Relaxed structures from a DFT study of Os on Ir's site at the 1/2⟨110⟩ 60° dislocation in Ir (Fm-3m)

They can include metastable forms and reference structures, such as a clean host or a free molecule. Learned potentials proposed many of the starting structures, and made any amorphous part.

The defect in the dipole's cell (Ir629Os), relaxed in PBEsol with the first 420 atoms held:
630
Lattice="41.2196 0 -0.6772 1.2199 26.5685 0.7014 0 0 8.1259" pbc="T T T"
Ir 24.336 1.26 -0.314
Ir 35.643 3.057 -0.193
Ir 30.854 3.17 -0.224
Ir 26.027 3.374 -0.24
Ir 32.51 5.323 -0.163
Ir 27.737 5.492 -0.171
Ir 22.82 5.698 -0.175
Ir 40.429 3.069 -0.131
Ir 37.247 5.254 -0.142
Ir 34.148 7.5 -0.118
Ir 38.822 7.468 -0.115
Ir 29.502 7.641 -0.119
Ir 24.94 7.872 -0.109
Ir 20.484 8.04 -0.073
Ir 26.536 10.019 -0.053
Ir 16.011 7.983 0.024
Ir 21.998 10.23 -0.01
Ir 23.564 12.403 0.025
Ir 17.475 10.246 0.074
Ir 19.005 12.484 0.07
Ir 15.953 14.682 0.139
Ir 20.551 14.695 0.09
Ir 22.118 16.889 0.12
Ir 12.946 10.178 0.213
Ir 14.444 12.432 0.158
Ir 11.351 14.57 0.23
Ir 23.715 19.074 0.159
Ir 11.497 7.925 0.259
Ir 9.859 12.287 0.304
Ir 23.893 25.694 0.313
Ir 8.376 9.992 0.387
Ir 5.27 12.09 0.448
Ir 6.76 14.384 0.36
Ir 2.274 7.549 0.544
Ir 6.922 7.704 0.468
Ir 3.773 9.811 0.503
Ir 2.463 0.949 0.604
Ir 3.997 3.19 0.607
Ir 0.762 5.301 0.563
Ir 5.506 5.436 0.586
Ir 7.292 1.122 0.678
Ir 8.803 3.365 0.669
Ir 10.305 5.602 0.677
Ir 12.145 1.304 0.775
Ir 17.028 1.386 0.948
Ir 13.699 3.519 0.879
Ir 21.9 1.357 1.022
Ir 18.641 3.585 1.041
Ir 26.766 1.15 1.052
Ir 33.252 3.097 1.143
Ir 28.447 3.265 1.122
Ir 23.597 3.489 1.104
Ir 15.245 5.711 1.092
Ir 38.034 3.048 1.187
Ir 34.88 5.274 1.2
Ir 39.614 5.263 1.228
Ir 30.131 5.398 1.186
Ir 25.317 5.599 1.183
Ir 20.22 5.746 1.175
Ir 36.484 7.469 1.239
Ir 41.159 7.496 1.235
Ir 31.819 7.558 1.235
Ir 27.206 7.746 1.238
Ir 18.258 8.008 1.315
Ir 22.705 7.995 1.259
Ir 24.265 10.141 1.319
Ir 19.733 10.259 1.379
Ir 25.842 12.299 1.363
Ir 21.284 12.469 1.398
Ir 22.851 14.649 1.43
Ir 5.482 23.209 1.39
Ir 6.988 25.452 1.382
Ir 13.752 7.978 1.495
Ir 15.216 10.219 1.49
Ir 16.726 12.467 1.462
Ir 13.652 14.636 1.533
Ir 18.251 14.704 1.465
Ir 15.171 16.891 1.512
Ir 19.802 16.921 1.481
Ir 12.038 19.034 1.535
Ir 16.707 19.131 1.51
Ir 21.382 19.122 1.511
Ir 8.789 21.141 1.481
Ir 13.537 21.285 1.504
Ir 18.272 21.353 1.531
Ir 10.291 23.387 1.456
Ir 15.081 23.522 1.514
Ir 11.82 25.629 1.454
Ir 12.154 12.372 1.579
Ir 9.054 14.484 1.645
Ir 10.546 16.768 1.584
Ir 7.398 18.868 1.626
Ir 23.007 21.306 1.554
Ir 24.653 23.467 1.613
Ir 19.867 23.557 1.579
Ir 16.652 25.742 1.564
Ir 21.483 25.749 1.647
Ir 9.222 7.81 1.74
Ir 10.664 10.097 1.656
Ir 7.565 12.187 1.735
Ir 5.95 16.577 1.71
Ir 26.309 25.604 1.682
Ir 6.079 9.893 1.807
Ir 4.466 14.286 1.794
Ir 0.049 0.886 1.904
Ir 1.602 3.119 1.934
Ir 3.131 5.362 1.928
Ir 4.603 7.618 1.871
Ir 1.461 9.747 1.895
Ir 2.972 12.011 1.86
Ir 4.875 1.031 1.997
Ir 6.399 3.274 1.99
Ir 7.892 5.521 1.958
Ir 9.719 1.218 2.072
Ir 11.224 3.461 2.081
Ir 14.583 1.353 2.225
Ir 19.468 1.397 2.347
Ir 16.165 3.555 2.34
Ir 12.782 5.647 2.277
Ir 24.336 1.26 2.395
Ir 21.138 3.581 2.435
Ir 35.643 3.057 2.515
Ir 30.854 3.17 2.485
Ir 26.027 3.374 2.469
Ir 32.51 5.323 2.546
Ir 27.737 5.492 2.538
Ir 17.706 5.741 2.507
Ir 22.82 5.698 2.534
Ir 40.429 3.069 2.577
Ir 37.247 5.254 2.567
Ir 34.148 7.5 2.59
Ir 38.822 7.468 2.594
Ir 29.502 7.641 2.589
Ir 24.94 7.872 2.6
Ir 20.484 8.04 2.636
Ir 16.011 7.983 2.732
Ir 26.536 10.019 2.656
Ir 21.998 10.23 2.698
Ir 23.564 12.403 2.733
Ir 4.559 25.355 2.693
Ir 17.475 10.246 2.783
Ir 19.005 12.484 2.778
Ir 15.953 14.682 2.848
Ir 20.551 14.695 2.799
Ir 17.486 16.921 2.847
Ir 22.118 16.889 2.828
Ir 6.395 21.055 2.807
Ir 11.166 21.22 2.848
Ir 7.888 23.301 2.78
Ir 12.688 23.464 2.837
Ir 9.407 25.544 2.772
Ir 12.946 10.178 2.922
Ir 14.444 12.432 2.867
Ir 11.351 14.57 2.938
Ir 12.857 16.839 2.896
Ir 9.711 18.96 2.923
Ir 14.371 19.093 2.871
Ir 19.045 19.142 2.863
Ir 23.715 19.074 2.867
Ir 15.905 21.333 2.87
Ir 20.639 21.343 2.898
Ir 17.475 23.554 2.904
Ir 14.233 25.7 2.857
Ir 11.497 7.925 2.968
Ir 9.859 12.287 3.013
Ir 8.244 16.68 2.993
Ir 22.258 23.529 2.953
Ir 23.893 25.694 3.022
Ir 19.07 25.762 2.969
Ir 8.376 9.992 3.096
Ir 6.76 14.384 3.069
Ir 5.106 18.754 3.079
Ir 6.922 7.704 3.177
Ir 3.773 9.811 3.212
Ir 5.27 12.09 3.156
Ir 2.463 0.949 3.312
Ir 3.997 3.19 3.316
Ir 0.762 5.301 3.272
Ir 5.506 5.436 3.295
Ir 2.274 7.549 3.253
Ir 7.292 1.122 3.386
Ir 8.803 3.365 3.377
Ir 10.305 5.602 3.386
Ir 12.145 1.304 3.484
Ir 13.699 3.519 3.587
Ir 17.028 1.386 3.657
Ir 21.9 1.357 3.731
Ir 18.641 3.585 3.749
Ir 26.766 1.15 3.761
Ir 28.447 3.265 3.831
Ir 23.597 3.489 3.813
Ir 15.245 5.711 3.801
Ir 38.034 3.048 3.895
Ir 33.252 3.097 3.852
Ir 34.88 5.274 3.908
Ir 39.614 5.263 3.937
Ir 30.131 5.398 3.894
Ir 25.317 5.599 3.892
Ir 20.22 5.746 3.883
Ir 36.484 7.469 3.947
Ir 41.159 7.496 3.944
Ir 31.819 7.558 3.943
Ir 27.206 7.746 3.947
Ir 18.258 8.008 4.023
Ir 22.705 7.995 3.968
Ir 24.265 10.141 4.028
Ir 19.733 10.259 4.088
Ir 25.842 12.299 4.071
Ir 21.284 12.469 4.106
Ir 22.851 14.649 4.139
Ir 5.482 23.209 4.098
Ir 6.988 25.452 4.091
Ir 13.752 7.978 4.203
Ir 15.216 10.219 4.199
Ir 16.726 12.467 4.17
Ir 13.652 14.636 4.241
Ir 18.251 14.704 4.174
Ir 15.171 16.891 4.221
Ir 19.802 16.921 4.19
Ir 12.038 19.034 4.244
Ir 16.707 19.132 4.218
Ir 21.382 19.122 4.219
Ir 8.789 21.141 4.19
Ir 13.537 21.285 4.213
Ir 18.272 21.353 4.239
Ir 10.291 23.387 4.164
Ir 15.081 23.522 4.222
Ir 11.82 25.629 4.163
Ir 12.154 12.372 4.288
Ir 10.546 16.768 4.292
Ir 7.398 18.868 4.335
Ir 23.007 21.306 4.263
Ir 24.653 23.467 4.322
Ir 19.867 23.557 4.287
Ir 16.652 25.742 4.273
Ir 9.222 7.81 4.449
Ir 10.664 10.097 4.365
Ir 7.565 12.187 4.444
Ir 9.054 14.484 4.353
Ir 5.95 16.577 4.419
Ir 26.309 25.604 4.39
Ir 21.483 25.749 4.355
Ir 6.079 9.893 4.516
Ir 4.466 14.286 4.503
Ir 0.049 0.886 4.613
Ir 1.602 3.119 4.642
Ir 3.131 5.362 4.637
Ir 4.603 7.618 4.579
Ir 1.461 9.747 4.604
Ir 2.972 12.011 4.569
Ir 4.875 1.031 4.705
Ir 6.399 3.274 4.699
Ir 7.892 5.521 4.667
Ir 9.719 1.218 4.78
Ir 11.224 3.461 4.79
Ir 14.583 1.353 4.933
Ir 16.165 3.555 5.048
Ir 12.782 5.647 4.985
Ir 24.336 1.26 5.103
Ir 19.468 1.397 5.056
Ir 21.138 3.581 5.144
Ir 35.643 3.057 5.224
Ir 30.854 3.17 5.194
Ir 26.027 3.374 5.178
Ir 27.737 5.492 5.246
Ir 17.706 5.741 5.216
Ir 22.82 5.698 5.243
Ir 40.429 3.069 5.286
Ir 32.51 5.323 5.254
Ir 37.247 5.254 5.275
Ir 34.148 7.5 5.299
Ir 38.822 7.468 5.302
Ir 29.502 7.641 5.298
Ir 24.94 7.872 5.308
Ir 20.484 8.04 5.344
Ir 16.011 7.983 5.441
Ir 26.536 10.019 5.365
Ir 21.998 10.23 5.407
Ir 23.564 12.403 5.442
Ir 4.559 25.355 5.402
Ir 17.475 10.246 5.492
Ir 19.005 12.484 5.487
Ir 20.551 14.695 5.508
Ir 22.118 16.889 5.537
Ir 6.395 21.055 5.516
Ir 7.888 23.301 5.489
Ir 12.688 23.464 5.546
Ir 9.407 25.544 5.481
Ir 12.946 10.178 5.63
Ir 14.444 12.432 5.576
Ir 11.351 14.57 5.647
Ir 15.953 14.682 5.556
Ir 12.857 16.839 5.605
Ir 17.486 16.921 5.556
Ir 9.711 18.96 5.631
Ir 14.371 19.093 5.58
Ir 19.045 19.142 5.572
Ir 23.715 19.074 5.576
Ir 11.166 21.22 5.557
Ir 15.905 21.333 5.579
Ir 20.639 21.343 5.607
Ir 17.475 23.554 5.613
Ir 14.233 25.7 5.565
Ir 11.497 7.925 5.676
Ir 9.859 12.287 5.722
Ir 8.244 16.68 5.702
Ir 22.258 23.529 5.662
Ir 23.893 25.694 5.73
Ir 19.07 25.762 5.678
Ir 8.376 9.992 5.804
Ir 6.76 14.384 5.778
Ir 5.106 18.754 5.788
Ir 6.922 7.704 5.885
Ir 3.773 9.811 5.921
Ir 5.27 12.09 5.865
Ir 2.463 0.949 6.021
Ir 3.997 3.19 6.024
Ir 0.762 5.301 5.981
Ir 5.506 5.436 6.003
Ir 2.274 7.549 5.961
Ir 7.292 1.122 6.095
Ir 8.803 3.365 6.086
Ir 10.305 5.602 6.094
Ir 12.145 1.304 6.192
Ir 13.699 3.519 6.296
Ir 17.028 1.386 6.366
Ir 21.9 1.357 6.439
Ir 26.766 1.15 6.47
Ir 28.447 3.265 6.539
Ir 23.597 3.489 6.521
Ir 18.641 3.585 6.458
Ir 15.245 5.711 6.509
Ir 38.034 3.048 6.604
Ir 33.252 3.097 6.561
Ir 34.88 5.274 6.617
Ir 39.614 5.263 6.645
Ir 30.131 5.398 6.603
Ir 25.317 5.599 6.6
Ir 20.22 5.746 6.592
Ir 36.484 7.469 6.656
Ir 41.159 7.496 6.652
Ir 31.819 7.558 6.652
Ir 27.206 7.746 6.655
Ir 18.258 8.008 6.732
Ir 22.705 7.995 6.677
Ir 24.265 10.141 6.737
Ir 19.733 10.259 6.796
Ir 25.842 12.299 6.78
Ir 21.284 12.469 6.815
Ir 22.851 14.649 6.848
Ir 5.482 23.209 6.807
Ir 6.988 25.452 6.799
Ir 13.752 7.978 6.912
Ir 15.216 10.219 6.908
Ir 16.726 12.467 6.879
Ir 18.251 14.704 6.882
Ir 15.171 16.891 6.929
Ir 19.802 16.921 6.899
Ir 16.707 19.132 6.927
Ir 21.382 19.122 6.928
Ir 8.789 21.141 6.899
Ir 13.537 21.285 6.922
Ir 18.272 21.353 6.948
Ir 10.291 23.387 6.873
Ir 15.081 23.522 6.931
Ir 11.82 25.629 6.871
Ir 12.154 12.372 6.997
Ir 13.652 14.636 6.95
Ir 10.546 16.768 7.001
Ir 7.398 18.868 7.043
Ir 12.038 19.034 6.952
Ir 23.007 21.306 6.971
Ir 24.653 23.467 7.03
Ir 19.867 23.557 6.996
Ir 16.652 25.742 6.982
Ir 10.664 10.097 7.074
Ir 9.054 14.484 7.062
Ir 5.95 16.577 7.128
Ir 26.309 25.604 7.099
Ir 21.483 25.749 7.064
Ir 9.222 7.81 7.158
Ir 6.079 9.893 7.224
Ir 7.565 12.187 7.153
Ir 4.466 14.286 7.211
Ir 0.049 0.886 7.322
Ir 3.131 5.362 7.346
Ir 4.603 7.618 7.288
Ir 1.461 9.747 7.313
Ir 2.972 12.011 7.277
Ir 4.875 1.031 7.414
Ir 1.602 3.119 7.351
Ir 6.399 3.274 7.407
Ir 7.892 5.521 7.376
Ir 9.719 1.218 7.489
Ir 11.224 3.461 7.498
Ir 14.583 1.353 7.642
Ir 12.782 5.647 7.694
Ir 19.468 1.397 7.765
Ir 16.165 3.555 7.757
Ir 21.138 3.581 7.852
Ir 17.706 5.741 7.925
Ir 4.559 25.355 8.11
Ir 6.395 21.055 8.225
Ir 7.888 23.301 8.198
Ir 9.407 25.544 8.19
Ir 12.857 16.839 8.313
Ir 17.486 16.921 8.265
Ir 9.711 18.96 8.34
Ir 14.371 19.093 8.289
Ir 19.045 19.142 8.28
Ir 11.166 21.22 8.266
Ir 15.905 21.333 8.287
Ir 20.639 21.343 8.316
Ir 12.688 23.464 8.254
Ir 17.475 23.554 8.321
Ir 14.233 25.7 8.274
Ir 8.244 16.68 8.411
Ir 22.258 23.529 8.371
Ir 19.07 25.762 8.387
Ir 5.106 18.754 8.497
Ir 34.02 0.873 -0.261
Ir 29.191 1.04 -0.292
Ir 38.849 0.855 -0.191
Ir 35.734 9.694 -0.085
Ir 40.366 9.702 -0.11
Ir 31.114 9.809 -0.073
Ir 37.292 11.902 -0.064
Ir 38.822 14.135 -0.053
Ir 40.339 16.38 -0.073
Ir 41.805 18.627 -0.056
Ir 32.693 11.985 -0.032
Ir 28.118 12.182 -0.007
Ir 34.266 14.161 0.005
Ir 29.709 14.351 0.036
Ir 35.819 16.369 0.041
Ir 25.145 14.57 0.064
Ir 31.288 16.509 0.083
Ir 26.726 16.74 0.108
Ir 37.302 18.592 0.102
Ir 32.862 18.653 0.145
Ir 28.339 18.902 0.157
Ir 35.245 20.857 0.212
Ir 30.177 21.047 0.211
Ir 25.382 21.24 0.206
Ir 40.241 20.882 0.269
Ir 36.834 23.018 0.337
Ir 31.9 23.158 0.285
Ir 27.056 23.379 0.269
Ir 28.732 25.497 0.338
Ir 3.664 16.477 0.445
Ir 38.465 25.215 0.426
Ir 33.597 25.277 0.365
Ir 2.171 14.211 0.517
Ir 41.781 23.074 0.464
Ir 0.67 11.952 0.553
Ir 36.431 0.846 1.119
Ir 31.609 0.942 1.074
Ir 33.421 9.738 1.276
Ir 38.051 9.682 1.26
Ir 28.819 9.907 1.289
Ir 34.992 11.927 1.309
Ir 39.59 11.915 1.266
Ir 30.4 12.071 1.334
Ir 36.545 14.126 1.334
Ir 41.103 14.16 1.255
Ir 38.085 16.355 1.338
Ir 3.973 20.985 1.345
Ir 2.132 25.278 1.272
Ir 31.981 14.232 1.375
Ir 27.431 14.465 1.405
Ir 33.562 16.423 1.417
Ir 39.549 18.62 1.397
Ir 29.013 16.632 1.451
Ir 24.427 16.827 1.468
Os 35.078 18.564 1.473
Ir 30.615 18.784 1.507
Ir 26.036 19 1.513
Ir 32.638 20.942 1.566
Ir 37.782 20.866 1.586
Ir 27.77 21.152 1.564
Ir 29.471 23.273 1.631
Ir 34.347 23.047 1.659
Ir 39.321 23.044 1.739
Ir 36.029 25.217 1.744
Ir 31.16 25.386 1.703
Ir 40.91 25.242 1.845
Ir 1.385 16.41 1.887
Ir 2.839 18.653 1.852
Ir 34.02 0.873 2.447
Ir 29.191 1.04 2.416
Ir 1.478 20.936 2.42
Ir 38.849 0.855 2.518
Ir 35.734 9.694 2.623
Ir 40.366 9.702 2.598
Ir 31.114 9.809 2.636
Ir 37.292 11.903 2.644
Ir 40.339 16.38 2.636
Ir 32.693 11.984 2.677
Ir 28.118 12.182 2.702
Ir 38.822 14.135 2.656
Ir 34.265 14.163 2.71
Ir 29.709 14.351 2.746
Ir 35.822 16.365 2.732
Ir 41.805 18.627 2.652
Ir 3.046 23.114 2.666
Ir 25.145 14.57 2.773
Ir 31.287 16.508 2.79
Ir 26.726 16.74 2.816
Ir 32.865 18.649 2.842
Ir 37.302 18.589 2.796
Ir 28.339 18.902 2.865
Ir 35.236 20.858 2.915
Ir 30.178 21.048 2.919
Ir 25.382 21.24 2.915
Ir 40.241 20.882 2.978
Ir 36.832 23.015 3.045
Ir 31.9 23.158 2.993
Ir 27.056 23.379 2.978
Ir 28.732 25.497 3.046
Ir 38.465 25.215 3.135
Ir 33.597 25.278 3.072
Ir 2.171 14.211 3.225
Ir 3.664 16.477 3.154
Ir 41.781 23.074 3.173
Ir 0.671 11.952 3.262
Ir 36.431 0.846 3.828
Ir 31.61 0.94 3.783
Ir 33.421 9.737 3.985
Ir 38.05 9.684 3.969
Ir 28.818 9.904 3.998
Ir 34.991 11.927 4.017
Ir 39.59 11.915 3.974
Ir 30.4 12.073 4.042
Ir 36.546 14.12 4.046
Ir 41.103 14.16 3.964
Ir 38.08 16.358 4.049
Ir 2.132 25.278 3.981
Ir 31.986 14.239 4.083
Ir 27.43 14.466 4.114
Ir 33.553 16.401 4.128
Ir 39.548 18.621 4.11
Ir 3.974 20.985 4.053
Ir 29.013 16.632 4.16
Ir 24.427 16.827 4.177
Ir 35.085 18.562 4.159
Ir 30.615 18.786 4.219
Ir 26.036 19 4.223
Ir 32.637 20.938 4.274
Ir 37.775 20.86 4.294
Ir 27.771 21.152 4.272
Ir 29.471 23.274 4.339
Ir 39.317 23.043 4.447
Ir 34.341 23.051 4.37
Ir 31.16 25.386 4.411
Ir 36.028 25.218 4.452
Ir 1.385 16.41 4.596
Ir 2.839 18.653 4.561
Ir 40.908 25.241 4.554
Ir 29.19 1.04 5.125
Ir 1.48 20.937 5.129
Ir 34.02 0.873 5.156
Ir 38.848 0.855 5.226
Ir 35.734 9.694 5.332
Ir 40.367 9.702 5.307
Ir 31.114 9.809 5.345
Ir 40.339 16.378 5.344
Ir 37.293 11.9 5.353
Ir 32.692 11.983 5.385
Ir 28.118 12.183 5.41
Ir 38.823 14.135 5.365
Ir 34.265 14.159 5.421
Ir 35.821 16.356 5.45
Ir 41.805 18.627 5.361
Ir 3.047 23.115 5.375
Ir 29.709 14.351 5.454
Ir 25.145 14.57 5.481
Ir 31.288 16.512 5.5
Ir 26.727 16.74 5.525
Ir 37.298 18.588 5.513
Ir 32.868 18.65 5.556
Ir 28.338 18.902 5.574
Ir 35.22 20.862 5.625
Ir 30.178 21.05 5.628
Ir 25.382 21.24 5.623
Ir 40.24 20.884 5.687
Ir 31.898 23.158 5.702
Ir 27.056 23.379 5.686
Ir 36.828 23.014 5.754
Ir 38.463 25.214 5.843
Ir 33.596 25.278 5.782
Ir 28.732 25.497 5.755
Ir 2.171 14.211 5.934
Ir 3.665 16.476 5.862
Ir 41.782 23.074 5.882
Ir 0.67 11.952 5.971
Ir 36.431 0.846 6.537
Ir 31.61 0.941 6.491
Ir 33.421 9.737 6.693
Ir 38.05 9.684 6.676
Ir 28.818 9.904 6.706
Ir 34.992 11.926 6.726
Ir 39.59 11.914 6.683
Ir 36.546 14.119 6.749
Ir 41.103 14.16 6.672
Ir 2.132 25.278 6.689
Ir 30.401 12.073 6.752
Ir 31.986 14.24 6.794
Ir 27.43 14.466 6.822
Ir 33.555 16.403 6.829
Ir 38.079 16.357 6.756
Ir 39.55 18.618 6.809
Ir 3.974 20.985 6.762
Ir 29.014 16.632 6.869
Ir 24.427 16.827 6.886
Ir 35.081 18.574 6.915
Ir 30.615 18.785 6.919
Ir 26.036 19 6.93
Ir 32.634 20.937 6.982
Ir 37.778 20.861 7.001
Ir 27.771 21.152 6.981
Ir 29.471 23.274 7.048
Ir 34.341 23.048 7.075
Ir 31.16 25.386 7.12
Ir 39.319 23.043 7.156
Ir 36.028 25.217 7.161
Ir 1.385 16.41 7.304
Ir 2.838 18.653 7.268
Ir 40.909 25.242 7.262
Ir 1.48 20.936 7.838
Ir 3.047 23.115 8.083
